Relaxed surfaces of TlGeTe2 (Pbam)

Miller indices refer to the conventional cell with roughly a = 9.2 Å, b = 14.4 Å, c = 4.0 Å. A slab's termination, or an adsorbate's site, needn't be the most stable one. Unless it was free, the lattice is the bulk crystal's, which may come from another functional.

A (110) slab (8 Ge, 16 Te and 8 Tl atoms), relaxed in r2SCAN+rVV10 with the first 14 atoms held:
32
Lattice="4.1255 0 0 0 17.3318 0 0 0 29.3735" pbc="T T F"
Te 0 6.298 11.699
Ge 0 8.808 11.885
Te 2.063 2.79 12.232
Tl 2.063 13.202 12.441
Te 0 15.899 13.228
Te 2.063 9.767 13.266
Tl 2.063 5.77 14.459
Tl 2.063 0.492 14.915
Te 0 7.695 16.146
Te 2.063 13.827 16.108
Tl 2.063 10.392 16.932
Te 2.063 3.472 17.141
Ge 0 14.786 17.489
Te 0 17.295 17.674
Tl 2.063 13.179 7.707
Te 2.063 9.189 8.277
Te 0 2.884 8.402
Tl 2.063 5.514 9.146
Te 2.063 16.17 9.354
Ge 0 9.989 9.719
Te 0 12.548 9.985
Ge 0 2.013 10.728
Ge 0 16.872 10.889
Ge 0 6.722 18.485
Ge 0 4.249 18.645
Te 0 11.046 19.388
Ge 0 13.605 19.655
Te 2.063 7.423 20.019
Tl 2.063 0.748 20.227
Te 0 3.378 20.972
Te 2.063 14.405 21.097
Tl 2.063 10.414 21.667

A (100) slab (8 Ge, 16 Te and 8 Tl atoms), relaxed in r2SCAN+rVV10:
32
Lattice="4.1255 0 0 0 14.7854 0 0 0 34.6438" pbc="T T F"
Tl 2.063 9.72 7.534
Te 2.063 6.534 8.245
Te 0 10.471 9.812
Ge 0 6.237 9.908
Te 0 4.106 11.184
Ge 0 8.335 11.19
Tl 2.063 12.694 11.796
Te 2.063 1.192 12.908
Te 2.063 8.222 12.856
Tl 2.063 4.799 13.617
Te 0 11.755 14.093
Ge 0 1.174 14.591
Ge 0 13.747 15.654
Te 0 3.183 16.095
Tl 2.063 9.726 16.205
Te 2.063 6.383 17.312
Te 2.063 13.776 17.332
Tl 2.063 2.334 18.439
Te 0 10.576 18.548
Ge 0 6.355 18.99
Ge 0 8.566 20.053
Te 0 4.362 20.551
Tl 2.063 12.191 21.026
Te 2.063 8.585 21.735
Te 2.063 0.829 21.788
Tl 2.063 5.301 22.848
Ge 0 0.942 23.454
Te 0 11.498 23.459
Ge 0 13.63 24.735
Te 0 3.078 24.832
Te 2.063 13.927 26.399
Tl 2.063 2.327 27.11

A (010) slab (4 Ge, 8 Te and 4 Tl atoms), relaxed in r2SCAN+rVV10:
16
Lattice="4.1255 0 0 0 9.0435 0 0 0 28.0566" pbc="T T F"
Te 0 0.928 7.214
Tl 2.063 3.15 8.107
Ge 0 8.475 9.219
Te 2.063 6.81 9.339
Te 2.063 2.272 11.312
Ge 0 0.579 11.394
Tl 2.063 5.762 12.689
Te 0 8.198 13.467
Te 0 3.676 14.59
Tl 2.063 1.241 15.367
Ge 0 5.101 16.663
Te 2.063 6.793 16.745
Te 2.063 2.288 18.717
Ge 0 3.953 18.838
Tl 2.063 7.672 19.95
Te 0 5.45 20.842

A (210) slab (12 Ge, 24 Te and 12 Tl atoms), relaxed in r2SCAN+rVV10 with the first 32 atoms held:
48
Lattice="4.1255 0 0 0 30.9227 0 0 0 31.5967" pbc="T T F"
Tl 2.063 12.327 11.524
Ge 0 3.518 12.383
Te 0 22.443 12.859
Te 2.063 26.781 12.949
Te 0 5.902 13.189
Te 0 30.311 13.308
Te 2.063 9.432 13.548
Te 0 13.77 13.638
Ge 0 1.772 14.114
Tl 2.063 23.886 14.973
Tl 2.063 16.185 15.072
Te 2.063 19.717 15.131
Ge 0 9.829 15.182
Ge 0 12.244 15.639
Te 2.063 2.356 15.69
Tl 2.063 5.888 15.749
Tl 2.063 29.111 15.848
Ge 0 20.301 16.708
Te 0 8.304 17.183
Te 2.063 12.642 17.273
Te 0 22.686 17.513
Te 0 16.172 17.632
Te 2.063 26.215 17.872
Te 0 30.554 17.962
Ge 0 18.556 18.438
Tl 2.063 9.747 19.297
Tl 2.063 2.046 19.397
Te 2.063 5.578 19.455
Ge 0 26.613 19.506
Te 2.063 19.14 20.014
Ge 0 29.028 19.963
Tl 2.063 22.672 20.073
Tl 2.063 26.31 7.427
Te 2.063 23.594 9.229
Te 0 27.836 9.27
Te 2.063 2.909 10.824
Tl 2.063 30.415 10.833
Ge 0 23.943 10.882
Ge 0 26.353 11.331
Ge 0 6.052 21.059
Te 0 25.227 21.628
Te 2.063 29.491 21.582
Te 0 1.93 21.953
Te 0 8.433 21.96
Ge 0 4.279 22.762
Tl 2.063 26.806 23.441
Te 2.063 4.918 24.328
Tl 2.063 8.18 24.346

A (230) slab (16 Ge, 32 Te and 16 Tl atoms), relaxed in r2SCAN+rVV10 with the first 37 atoms held:
64
Lattice="4.1255 0 0 0 40.131 0 0 0 32.5216" pbc="T T F"
Tl 2.063 25.232 12.071
Te 2.063 39.991 12.252
Te 2.063 18.481 13.606
Tl 2.063 33.24 13.787
Tl 2.063 3.212 13.864
Te 2.063 11.436 13.933
Te 0 36.038 14.04
Ge 0 28.821 14.086
Ge 0 21.92 14.281
Te 0 26.323 14.386
Te 0 15.141 14.803
Ge 0 19.544 14.909
Te 0 5.426 15.149
Ge 0 12.643 15.104
Te 2.063 30.028 15.256
Tl 2.063 38.251 15.326
Tl 2.063 8.224 15.403
Te 2.063 22.983 15.583
Te 2.063 1.473 16.938
Tl 2.063 16.232 17.119
Tl 2.063 26.335 17.196
Te 2.063 34.559 17.265
Ge 0 11.813 17.418
Te 0 19.03 17.372
Ge 0 4.912 17.613
Te 0 9.314 17.718
Te 0 38.263 18.135
Ge 0 2.535 18.241
Ge 0 35.765 18.436
Te 0 28.548 18.481
Te 2.063 13.019 18.588
Tl 2.063 21.243 18.658
Tl 2.063 31.346 18.735
Te 2.063 5.974 18.915
Te 2.063 24.595 20.27
Tl 2.063 39.354 20.451
Te 2.063 17.55 20.597
Tl 2.063 37.21 7.497
Te 0 39.397 8.474
Te 2.063 35.477 10.313
Te 2.063 28.395 10.657
Tl 2.063 20.095 10.782
Ge 0 38.947 10.938
Te 0 32.138 11.45
Ge 0 36.578 11.586
Te 0 22.284 11.772
Ge 0 29.653 11.773
Te 0 2.185 20.745
Ge 0 34.943 20.751
Ge 0 28.062 20.937
Te 0 32.459 21.071
Te 0 21.228 21.466
Ge 0 25.684 21.538
Tl 2.063 4.373 21.737
Ge 0 18.72 21.819
Te 2.063 36.204 21.867
Tl 2.063 14.577 22.12
Te 2.063 29.159 22.21
Tl 2.063 22.239 23.729
Te 0 25.278 24.041
Ge 0 17.922 24.142
Te 0 15.435 24.382
Tl 2.063 27.472 25.026
Te 2.063 19.159 25.261

A (130) slab (12 Ge, 24 Te and 12 Tl atoms), relaxed in r2SCAN+rVV10 with the first 24 atoms held:
48
Lattice="4.1255 0 0 0 30.8978 0 0 0 30.4135" pbc="T T F"
Te 0 9.086 12.028
Ge 0 15.863 12.108
Te 2.063 17.384 12.825
Te 0 26.108 12.885
Te 0 13.596 13.201
Te 2.063 22.321 13.26
Ge 0 23.841 13.978
Te 0 30.618 14.058
Ge 0 9.396 14.525
Tl 2.063 2.231 14.558
Tl 2.063 27.889 14.723
Te 2.063 5.924 14.999
Te 2.063 10.823 15.414
Tl 2.063 19.756 15.69
Ge 0 7.351 15.888
Tl 2.063 14.517 15.855
Te 0 17.027 16.356
Ge 0 23.804 16.436
Te 0 3.151 17.213
Te 2.063 25.325 17.153
Te 0 21.537 17.528
Te 2.063 30.261 17.588
Ge 0 0.884 18.306
Te 0 7.661 18.385
Tl 2.063 29.648 7.498
Te 0 1.132 7.729
Te 0 18.181 8.609
Te 2.063 14.403 8.925
Ge 0 15.907 9.646
Ge 0 1.499 10.206
Tl 2.063 19.725 10.451
Te 2.063 28.896 10.717
Te 2.063 2.903 11.119
Tl 2.063 12 11.307
Ge 0 30.35 11.558
Tl 2.063 6.645 11.755
Tl 2.063 10.102 18.659
Ge 0 17.295 18.856
Tl 2.063 4.747 19.107
Te 2.063 13.844 19.295
Te 2.063 18.749 19.697
Tl 2.063 27.92 19.962
Ge 0 15.248 20.207
Ge 0 0.841 20.767
Te 2.063 2.345 21.489
Te 0 29.464 21.804
Te 0 15.616 22.685
Tl 2.063 17.997 22.916

A (120) slab (8 Ge, 16 Te and 8 Tl atoms), relaxed in r2SCAN+rVV10 with the first 15 atoms held:
32
Lattice="4.1255 0 0 0 23.3612 0 0 0 29.1249" pbc="T T F"
Te 2.063 10.457 11.595
Ge 0 11.694 12.733
Te 2.063 3.53 12.924
Te 2.063 15.194 12.91
Te 0 7.322 13.257
Ge 0 4.891 13.91
Tl 2.063 18.742 14.028
Tl 2.063 0.56 14.836
Te 0 21.116 14.985
Te 0 11.537 15.244
Tl 2.063 8.731 15.393
Tl 2.063 13.911 16.201
Ge 0 4.4 16.319
Te 0 1.97 16.972
Te 2.063 5.761 17.305
Te 2.063 19.916 7.113
Te 0 0.342 7.583
Ge 0 21.26 8.103
Tl 2.063 11.723 8.586
Tl 2.063 17.07 8.985
Te 0 14.022 9.288
Tl 2.063 1.435 9.739
Ge 0 20.712 10.499
Te 0 18.263 11.139
Te 2.063 22.01 11.579
Ge 0 13.957 11.814
Te 2.063 17.459 17.262
Ge 0 20.928 17.49
Ge 0 18.663 18.434
Te 2.063 22.192 18.595
Te 0 18.533 20.934
Tl 2.063 20.834 21.612

A (140) slab (16 Ge, 32 Te and 16 Tl atoms), relaxed in r2SCAN+rVV10 with the first 37 atoms held:
64
Lattice="4.1255 0 0 0 39.079 0 0 0 32.3932" pbc="T T F"
Te 2.063 15.674 11.536
Ge 0 2.659 11.959
Tl 2.063 6.765 12.251
Ge 0 17.19 12.261
Te 0 31.471 12.321
Te 0 13.163 14.043
Ge 0 27.443 14.102
Tl 2.063 37.868 14.112
Ge 0 2.895 14.405
Te 0 17.775 14.709
Te 2.063 9.44 14.835
Te 2.063 28.96 14.827
Te 2.063 4.486 14.95
Tl 2.063 20.325 14.929
Tl 2.063 32.679 14.857
Te 2.063 24.045 14.958
Te 0 35.229 15.076
Ge 0 11.031 15.38
Te 0 0.763 15.742
Tl 2.063 15.136 15.673
Ge 0 25.561 15.683
Tl 2.063 7.161 17.534
Te 0 21.534 17.465
Ge 0 35.815 17.524
Ge 0 11.266 17.827
Te 0 26.147 18.131
Te 2.063 37.331 18.249
Tl 2.063 1.972 18.278
Te 2.063 17.811 18.257
Te 2.063 12.857 18.371
Tl 2.063 28.697 18.35
Te 2.063 32.416 18.379
Te 0 4.522 18.498
Ge 0 19.402 18.802
Tl 2.063 23.508 19.094
Ge 0 33.933 19.105
Te 0 9.134 19.164
Te 0 35.494 7.221
Te 2.063 31.751 7.978
Tl 2.063 16.087 8.259
Te 0 18.473 8.257
Ge 0 33.338 8.485
Tl 2.063 37.221 8.901
Te 0 4.851 10.722
Ge 0 19.078 10.689
Tl 2.063 29.635 10.655
Ge 0 33.589 10.93
Te 2.063 1.078 11.415
Te 2.063 20.58 11.434
Te 2.063 35.166 11.529
Tl 2.063 24.328 11.664
Te 0 26.773 11.676
Tl 2.063 15.796 20.917
Ge 0 5.073 20.953
Ge 0 19.69 21.244
Te 0 34.529 21.533
Te 2.063 6.619 21.621
Tl 2.063 36.938 21.557
Te 2.063 21.284 21.74
Te 2.063 1.697 21.806
Ge 0 3.2 22.536
Te 0 17.562 22.558
Tl 2.063 6.261 24.906
Te 0 3.87 24.952
